Relaxed structures: P63/mmc GaSe(0001) on Fm-3m K2O(111)

4 cells of GaSe(0001) on 3 of K2O(111), with [2-1-10] along [1-21]; the film is strained by +3.2% and +3.2% in the plane and −1.6% along its normal. The learned potential PET-MAD placed the film on the substrate, for up to three pairs of terminations. DFT then relaxed up to 6 Å on each side of the interface, with the rest of the substrate held and the rest of the film rigid, and the same atoms of each slab alone.

The interface (24 Ga, 30 K, 15 O and 24 Se atoms), relaxed in r2SCAN+rVV10:
93
Lattice="0 7.7545 0 -6.7156 -3.8772 0 0 0 53.76" pbc="T T F"
K -6.714 1.284 6.755
K -2.237 1.284 6.755
K -4.475 5.161 6.755
O -4.477 2.579 7.801
O 0 2.579 7.801
O -2.238 6.456 7.801
K -4.474 -0.004 8.709
K -6.713 3.873 8.709
K -2.235 3.873 8.709
K -4.479 2.581 10.533
K -0.002 2.581 10.533
K -2.241 6.459 10.533
O -4.474 -0.002 11.447
O -6.713 3.875 11.447
O -2.236 3.875 11.447
K -4.477 -2.585 12.343
K -2.239 1.292 12.343
K 0 5.17 12.343
K -4.477 0 14.171
K 0 0 14.171
K -2.239 3.877 14.171
O -4.477 -2.585 15.085
O -2.239 1.292 15.085
O 0 5.17 15.085
K -2.239 -1.292 15.999
K -4.477 2.585 15.999
K 0 2.585 15.999
K -4.477 -2.585 17.827
K -2.239 1.292 17.827
K 0 5.17 17.827
O -2.239 -1.292 18.711
O -4.479 2.587 18.711
O 0 2.587 18.71
K -4.471 0.008 19.652
K -0.01 0.005 19.654
K -2.24 3.873 19.651
K -6.695 -1.267 21.504
K -4.507 2.611 21.509
K -2.243 6.442 21.51
O -4.483 0.011 22.322
O -0.005 0.012 22.322
O -2.243 3.889 22.322
K -2.241 1.306 23.319
K -4.482 -2.57 23.499
K -0.002 5.18 23.505
Se -5.607 -0.629 26.539
Se -5.604 3.243 26.538
Se -2.243 5.186 26.537
Se -2.247 1.308 26.613
Ga -4.483 -2.568 27.668
Ga -1.12 -0.645 27.678
Ga -4.501 1.311 27.679
Ga -1.117 3.262 27.68
Ga -4.484 -2.569 30.116
Ga -1.124 -0.632 30.12
Ga -4.487 1.307 30.12
Ga -1.127 3.251 30.121
Se -5.604 -0.631 31.206
Se -2.247 1.307 31.206
Se -5.604 3.246 31.206
Se -2.247 5.185 31.206
Se -4.483 -2.564 34.433
Se -1.125 -0.626 34.433
Se -4.483 1.313 34.433
Se -1.125 3.251 34.433
Ga -5.602 -0.626 35.541
Ga -2.244 1.313 35.541
Ga -5.602 3.251 35.541
Ga -2.244 5.19 35.541
Ga -5.604 -0.629 37.98
Ga -2.246 1.309 37.98
Ga -5.604 3.248 37.98
Ga -2.246 5.187 37.98
Se -4.484 -2.567 39.09
Se -1.127 -0.629 39.09
Se -4.484 1.31 39.09
Se -1.127 3.248 39.09
Se -5.603 -0.628 42.318
Se -2.245 1.311 42.318
Se -5.603 3.249 42.318
Se -2.245 5.188 42.318
Ga -4.483 -2.568 43.427
Ga -1.125 -0.629 43.427
Ga -4.483 1.309 43.427
Ga -1.125 3.248 43.427
Ga -4.489 -2.567 45.872
Ga -1.131 -0.628 45.872
Ga -4.489 1.31 45.872
Ga -1.131 3.249 45.872
Se -5.607 -0.627 46.982
Se -2.249 1.311 46.982
Se -5.607 3.25 46.982
Se -2.249 5.189 46.982

The strained slab of P63/mmc GaSe(0001) alone (24 Ga and 24 Se atoms), relaxed in r2SCAN+rVV10:
48
Lattice="0 7.7545 0 -6.7156 -3.8772 0 0 0 33.6" pbc="T T F"
Se -5.607 -0.629 6.58
Se -2.249 1.309 6.58
Se -5.607 3.248 6.58
Se -2.249 5.186 6.58
Ga -4.489 -2.569 7.69
Ga -1.131 -0.63 7.69
Ga -4.489 1.309 7.69
Ga -1.131 3.247 7.69
Ga -4.484 -2.569 10.134
Ga -1.126 -0.631 10.134
Ga -4.484 1.308 10.134
Ga -1.126 3.247 10.134
Se -5.603 -0.629 11.245
Se -2.245 1.31 11.245
Se -5.603 3.248 11.245
Se -2.245 5.187 11.245
Se -4.482 -2.562 14.472
Se -1.124 -0.624 14.472
Se -4.482 1.315 14.472
Se -1.124 3.253 14.472
Ga -5.6 -0.624 15.58
Ga -2.243 1.315 15.58
Ga -5.6 3.253 15.58
Ga -2.243 5.192 15.58
Ga -5.602 -0.627 18.019
Ga -2.245 1.311 18.019
Ga -5.602 3.25 18.019
Ga -2.245 5.189 18.019
Se -4.483 -2.565 19.129
Se -1.125 -0.627 19.129
Se -4.483 1.312 19.129
Se -1.125 3.251 19.129
Se -5.601 -0.626 22.357
Se -2.243 1.313 22.357
Se -5.601 3.251 22.357
Se -2.243 5.19 22.357
Ga -4.481 -2.566 23.465
Ga -1.124 -0.627 23.465
Ga -4.481 1.312 23.465
Ga -1.124 3.25 23.465
Ga -4.487 -2.565 25.91
Ga -1.13 -0.626 25.91
Ga -4.487 1.312 25.91
Ga -1.13 3.251 25.91
Se -5.605 -0.625 27.02
Se -2.248 1.313 27.02
Se -5.605 3.252 27.02
Se -2.248 5.191 27.02
